Relaxed crystal structures

Li3Fe2Cr2O8 (C2/m), relaxed in r2SCAN+U:
{"group": "C2/m", "cell": {"a": 10.13, "b": 5.91, "c": 5.84, "beta": 125.36}, "sites": [["Li", "2a", 0, 0, 0], ["Li", "4f", 0.25, 0.25, 0.5], ["Fe", "4e", 0.25, 0.25, 0], ["Cr", "2b", 0, 0.5, 0], ["Cr", "2d", 0, 0.5, 0.5], ["O", "4i", 0.2578, 0, 0.2435], ["O", "4i", 0.2701, 0, 0.7801], ["O", "8j", 0.005, 0.2782, 0.7639]]}

MnO (Cccm), relaxed in r2SCAN+U:
{"group": "Cccm", "cell": {"a": 3.311, "b": 5.303, "c": 5.558}, "sites": [["Mn", "4e", 0.25, 0.25, 0], ["O", "4a", 0, 0, 0.25]]}

FeO (P42/mmc), relaxed in HSE06:
{"group": "P4_2/mmc", "cell": {"a": 3.011, "c": 5.335}, "sites": [["Fe", "2c", 0, 0.5, 0], ["O", "2e", 0, 0, 0.25]]}

FeO (I41/acd), relaxed in r2SCAN+U:
{"group": "I4_1/acd", "origin": 2, "cell": {"a": 6, "c": 10.698}, "sites": [["Fe", "16e", 0.033, 0, 0.25], ["O", "16f", 0.2152, 0.4652, 0.125]]}

ZnFe3O4 (P42/mmc), relaxed in r2SCAN+U:
{"group": "P4_2/mmc", "cell": {"a": 3.043, "c": 20.949}, "sites": [["Fe", "2a", 0, 0, 0], ["Fe", "4h", 0.5, 0.5, 0.1274], ["Zn", "2e", 0, 0, 0.25], ["O", "4i", 0, 0.5, 0.0638], ["O", "4i", 0, 0.5, 0.1914]]}

MnFe2O3 (P-4m2), relaxed in r2SCAN+U:
{"group": "P-4m2", "cell": {"a": 3.068, "c": 15.946}, "sites": [["Fe", "2g", 0, 0.5, 0.0836], ["Fe", "2g", 0, 0.5, 0.7493], ["Mn", "2g", 0, 0.5, 0.4171], ["O", "1a", 0, 0, 0], ["O", "2e", 0, 0, 0.1672], ["O", "2e", 0, 0, 0.3342], ["O", "1c", 0.5, 0.5, 0.5]]}

FeO (P-4m2), relaxed in r2SCAN+U:
{"group": "P-4m2", "cell": {"a": 3.034, "c": 21.309}, "sites": [["Fe", "2g", 0, 0.5, 0.063], ["Fe", "2g", 0, 0.5, 0.811], ["Fe", "2g", 0, 0.5, 0.3148], ["Fe", "2g", 0, 0.5, 0.5611], ["O", "1a", 0, 0, 0], ["O", "2e", 0, 0, 0.126], ["O", "2e", 0, 0, 0.2519], ["O", "2e", 0, 0, 0.3776], ["O", "1c", 0.5, 0.5, 0.5]]}
